Relaxed structures from a DFT study of a free-standing (001) film of 4 cation layers cut from θ (C2/m) Al2O3; indexed on a 11.8 × 2.9 × 5.6 Å cell, bare

They can include metastable forms, forms that only their symmetry keeps from distorting, and reference structures, such as a clean host or a free molecule. Many lattices were held, and may come from another functional. Learned potentials proposed many of the starting structures, and made any amorphous part.

A film (8 Al and 12 O atoms), relaxed in r2SCAN+rVV10:
20
Lattice="2.9037 0 0 1.4518 5.8857 0 0 0 23.6" pbc="T T F"
O 2.62 3.036 7.024
O 0.412 0.258 7.225
Al 1.898 1.255 7.397
Al 1.251 3.758 7.994
O 1.388 2.102 8.929
O 2.839 4.209 9.286
Al 2.834 2.315 10.162
O 2.824 0.472 10.401
Al 2.825 5.418 10.609
O 1.379 2.73 11.278
O 2.83 5.001 12.322
Al 1.373 2.312 12.992
O 2.824 1.373 13.199
Al 1.382 5.416 13.438
O 1.387 3.521 14.314
O 2.84 5.628 14.671
Al 2.703 3.973 15.606
Al 1.897 0.589 16.203
O 0.412 1.587 16.375
O 1.168 4.695 16.576

A film (8 Al and 12 O atoms), relaxed in r2SCAN+rVV10:
20
Lattice="2.9037 0 0 1.4518 5.8857 0 0 0 24.1" pbc="T T F"
O 2.171 3.053 6.991
O 0.72 0.343 7.264
Al 2.172 1.408 7.465
Al 2.172 4.465 7.977
O 3.624 4.52 9.018
O 2.173 1.624 9.262
Al 0.721 1.601 10.227
Al 3.624 4.766 10.929
O 2.173 5.839 10.902
O 3.625 2.991 11.259
O 3.624 4.734 12.841
O 2.173 1.886 13.198
Al 3.625 2.959 13.171
Al 2.173 0.239 13.873
O 0.721 0.216 14.838
O 3.626 3.204 15.082
Al 2.174 3.26 16.123
Al 0.722 0.431 16.635
O 2.174 1.496 16.836
O 2.175 4.672 17.109
